Relaxed crystal structures

In2SnTe3 (P-3m1), relaxed in r2SCAN+rVV10:
{"group": "P-3m1", "cell": {"a": 4.418, "c": 10.835}, "sites": [["Sn", "1a", 0, 0, 0], ["In", "2d", "1/3", "2/3", 0.663], ["Te", "2d", "1/3", "2/3", 0.1709], ["Te", "1b", 0, 0, 0.5]]}

Tl2PbTe3 (P-3m1), relaxed in r2SCAN+rVV10:
{"group": "P-3m1", "cell": {"a": 4.527, "c": 11.107}, "sites": [["Pb", "1a", 0, 0, 0], ["Tl", "2d", "1/3", "2/3", 0.6617], ["Te", "2d", "1/3", "2/3", 0.1685], ["Te", "1b", 0, 0, 0.5]]}

Y3Te2I (P-3m1), relaxed in r2SCAN+rVV10:
{"group": "P-3m1", "cell": {"a": 4.11, "c": 12.164}, "sites": [["I", "1a", 0, 0, 0], ["Y", "2d", "1/3", "2/3", 0.1892], ["Te", "2d", "1/3", "2/3", 0.6571], ["Y", "1b", 0, 0, 0.5]]}

Sc2ZrTe3 (R-3m), relaxed in r2SCAN+rVV10:
{"group": "R-3m", "cell": {"a": 3.98, "c": 32.396}, "sites": [["Zr", "3b", 0, 0, 0.5], ["Sc", "6c", 0, 0, 0.3863], ["Te", "3a", 0, 0, 0], ["Te", "6c", 0, 0, 0.2238]]}

In2SnTe3 (Immm), relaxed in r2SCAN+rVV10:
{"group": "Immm", "cell": {"a": 4.471, "b": 13.159, "c": 6.21}, "sites": [["Sn", "2a", 0, 0, 0], ["In", "4g", 0, 0.333, 0], ["Te", "2c", 0.5, 0.5, 0], ["Te", "4h", 0, 0.332, 0.5]]}

In2SnTe3 (Immm), relaxed in r2SCAN:
{"group": "Immm", "cell": {"a": 4.497, "b": 13.261, "c": 6.234}, "sites": [["Sn", "2a", 0, 0, 0], ["In", "4g", 0, 0.3329, 0], ["Te", "2c", 0.5, 0.5, 0], ["Te", "4h", 0, 0.3323, 0.5]]}

PbIn2Te3 (Immm), relaxed in r2SCAN+rVV10:
{"group": "Immm", "cell": {"a": 4.475, "b": 13.325, "c": 6.302}, "sites": [["Pb", "2a", 0, 0, 0], ["In", "4g", 0, 0.3346, 0], ["Te", "2c", 0.5, 0.5, 0], ["Te", "4h", 0, 0.3261, 0.5]]}

Tl2SnTe3 (Immm), relaxed in r2SCAN+rVV10:
{"group": "Immm", "cell": {"a": 4.477, "b": 13.554, "c": 6.314}, "sites": [["Sn", "2a", 0, 0, 0], ["Tl", "4g", 0, 0.3314, 0], ["Te", "2c", 0.5, 0.5, 0], ["Te", "4h", 0, 0.3435, 0.5]]}

TlSn2AsTe2 (P-3m1), relaxed in r2SCAN+rVV10:
{"group": "P-3m1", "cell": {"a": 4.219, "c": 11.442}, "sites": [["As", "1a", 0, 0, 0], ["Sn", "2d", "1/3", "2/3", 0.1364], ["Te", "2d", "1/3", "2/3", 0.7053], ["Tl", "1b", 0, 0, 0.5]]}

TlSn2PTe2 (P-3m1), relaxed in r2SCAN+rVV10:
{"group": "P-3m1", "cell": {"a": 4.155, "c": 11.427}, "sites": [["P", "1a", 0, 0, 0], ["Sn", "2d", "1/3", "2/3", 0.1299], ["Te", "2d", "1/3", "2/3", 0.7103], ["Tl", "1b", 0, 0, 0.5]]}

TlSn2SbTe2 (P-3m1), relaxed in r2SCAN:
{"group": "P-3m1", "cell": {"a": 4.355, "c": 11.644}, "sites": [["Sb", "1a", 0, 0, 0], ["Sn", "2d", "1/3", "2/3", 0.1494], ["Te", "2d", "1/3", "2/3", 0.6969], ["Tl", "1b", 0, 0, 0.5]]}

In2GeTe3 (Immm), relaxed in r2SCAN+rVV10:
{"group": "Immm", "cell": {"a": 4.339, "b": 13.027, "c": 6.062}, "sites": [["Ge", "2a", 0, 0, 0], ["In", "4g", 0, 0.331, 0], ["Te", "2c", 0.5, 0.5, 0], ["Te", "4h", 0, 0.3399, 0.5]]}

In2SnTe3 (P3m1), relaxed in r2SCAN+rVV10:
{"group": "P3m1", "cell": {"a": 4.342, "c": 12.978}, "sites": [["Te", "1a", 0, 0, 0], ["In", "1b", "1/3", "2/3", 0.1044], ["In", "1b", "1/3", "2/3", 0.3192], ["Te", "1a", 0, 0, 0.4262], ["Sn", "1c", "2/3", "1/3", 0.6286], ["Te", "1b", "1/3", "2/3", 0.7493]]}

In2SnTe3 (P3m1), relaxed in r2SCAN+rVV10:
{"group": "P3m1", "cell": {"a": 4.342, "c": 25.837}, "sites": [["Te", "1a", 0, 0, 0], ["In", "1b", "1/3", "2/3", 0.0526], ["In", "1b", "1/3", "2/3", 0.1603], ["Te", "1a", 0, 0, 0.2136], ["Te", "1c", "2/3", "1/3", 0.3421], ["In", "1a", 0, 0, 0.3946], ["In", "1a", 0, 0, 0.5026], ["Te", "1c", "2/3", "1/3", 0.5566], ["Sn", "1b", "1/3", "2/3", 0.6575], ["Te", "1a", 0, 0, 0.7188], ["Sn", "1c", "2/3", "1/3", 0.8134], ["Te", "1b", "1/3", "2/3", 0.8738]]}

In2SnTe3 (I4/mmm), relaxed in r2SCAN+rVV10:
{"group": "I4/mmm", "cell": {"a": 4.384, "c": 19.082}, "sites": [["Sn", "2a", 0, 0, 0], ["In", "4e", 0, 0, 0.3333], ["Te", "2b", 0, 0, 0.5], ["Te", "4e", 0, 0, 0.1667]]}
